Relaxed point defects in ZrS2Se2Ga2 (R3m)

Each is one defect in a periodic cell, named by the atoms that it adds and removes. Nearby atoms may have rearranged, and its site needn't be the most stable one. Unless it was free, the lattice is the bulk crystal's, which may come from another functional.

One interstitial Ga atom (Ga33S32Se32Zr16, charge +2, atomic moments summing to 0.7 μB), relaxed in r2SCAN+rVV10:
113
Lattice="-14.864 0 0 -7.432 -12.8726 0 -7.432 4.2909 13.8613" pbc="T T T"
Zr -9.278 -9.665 0.04
Zr -11.134 -6.451 0.006
Zr -7.424 -6.453 0.004
Zr -12.988 -3.236 0.035
Zr -9.281 -3.238 0.007
Zr -5.568 -3.239 0.035
Zr -16.712 -3.221 0.052
Zr -14.86 -0.023 0.052
Zr -3.692 -0.024 0.055
S -20.406 -11.806 1.443
S -13.012 -11.801 1.442
S -16.713 -11.714 1.36
S -18.479 -8.648 1.356
S -14.942 -8.645 1.359
S -11.158 -8.601 1.442
S -7.397 -8.602 1.443
S -16.707 -5.402 1.44
S -13.011 -5.398 1.437
S -9.28 -5.382 1.435
S -5.547 -5.401 1.44
S -11.129 -2.139 1.44
S -7.427 -2.143 1.441
S -9.273 -11.81 1.467
S -14.845 -2.168 1.464
S -3.711 -2.167 1.467
Ga -16.719 -9.664 2.905
Se -22.303 -10.72 4.548
Se -18.587 -4.281 4.543
Se -14.859 -4.278 4.545
Se -13.008 -1.076 4.549
Se -11.138 -10.721 4.55
Se -20.422 -7.514 4.556
Se -13.021 -7.512 4.558
Se -9.289 -7.511 4.558
Se -11.154 -4.285 4.557
Se -7.426 -4.285 4.559
Se -16.721 -1.068 4.56
Se -9.29 -1.054 4.559
Se -5.572 -1.079 4.55
Se -18.561 -10.713 4.67
Se -14.878 -10.713 4.675
Se -16.721 -7.522 4.666
Ga -22.295 -8.578 5.741
Ga -11.149 -8.576 5.742
Ga -20.437 -5.362 5.74
Ga -13.009 -5.358 5.74
Ga -9.292 -5.361 5.732
Ga -18.574 -2.141 5.742
Ga -14.868 -2.14 5.742
Ga -11.15 -2.144 5.741
Ga -7.434 -2.144 5.743
Ga -16.72 1.072 5.743
Ga -18.63 -8.546 5.837
Ga -14.813 -8.544 5.839
Ga -16.723 -5.256 5.76
Ga -13.095 1.026 5.761
Ga -9.29 1.014 5.839
Ga -5.482 1.023 5.762
Ga -22.295 -8.577 8.172
Ga -11.151 -8.577 8.172
Ga -20.44 -5.363 8.171
Ga -16.725 -5.355 8.2
Ga -13.008 -5.362 8.17
Ga -9.291 -5.362 8.158
Ga -18.578 -2.143 8.173
Ga -14.87 -2.142 8.172
Ga -11.148 -2.145 8.171
Ga -7.436 -2.145 8.173
Ga -16.725 1.072 8.173
Ga -13.011 1.074 8.201
Ga -5.571 1.073 8.204
Ga -18.591 -8.571 8.253
Ga -14.848 -8.568 8.255
Ga -9.29 1.054 8.255
Se -24.153 -7.507 9.333
Se -22.296 -4.29 9.335
Se -14.858 -4.286 9.348
Se -11.148 -4.29 9.332
Se -20.438 -1.08 9.348
Se -16.723 -1.07 9.349
Se -13.005 -1.077 9.346
Se -18.575 2.153 9.35
Se -14.87 2.152 9.349
Se -20.455 -7.495 9.373
Se -16.72 -7.491 9.38
Se -12.985 -7.493 9.376
Se -18.588 -4.286 9.35
Se -9.291 -1.097 9.376
Se -11.157 2.14 9.378
Se -7.421 2.142 9.379
S -24.144 -3.159 12.345
S -26.071 -6.489 12.352
S -22.217 -6.489 12.352
S -18.559 -6.464 12.465
S -14.87 -6.466 12.46
S -20.445 -3.245 12.452
S -16.714 -3.242 12.455
S -12.98 -3.243 12.456
S -22.29 0.003 12.459
S -18.574 -0.015 12.453
S -14.85 -0.014 12.454
S -11.134 0.001 12.457
S -20.443 3.196 12.459
S -16.712 3.219 12.457
S -12.98 3.196 12.467
S -9.279 3.204 12.477
Zr -24.142 -5.379 13.471
Zr -20.389 -5.391 13.85
Zr -22.279 -2.119 13.842
Zr -18.6 4.25 13.847
Zr -13.037 -5.397 13.851
Zr -11.141 -2.117 13.85
Zr -14.824 4.253 13.859
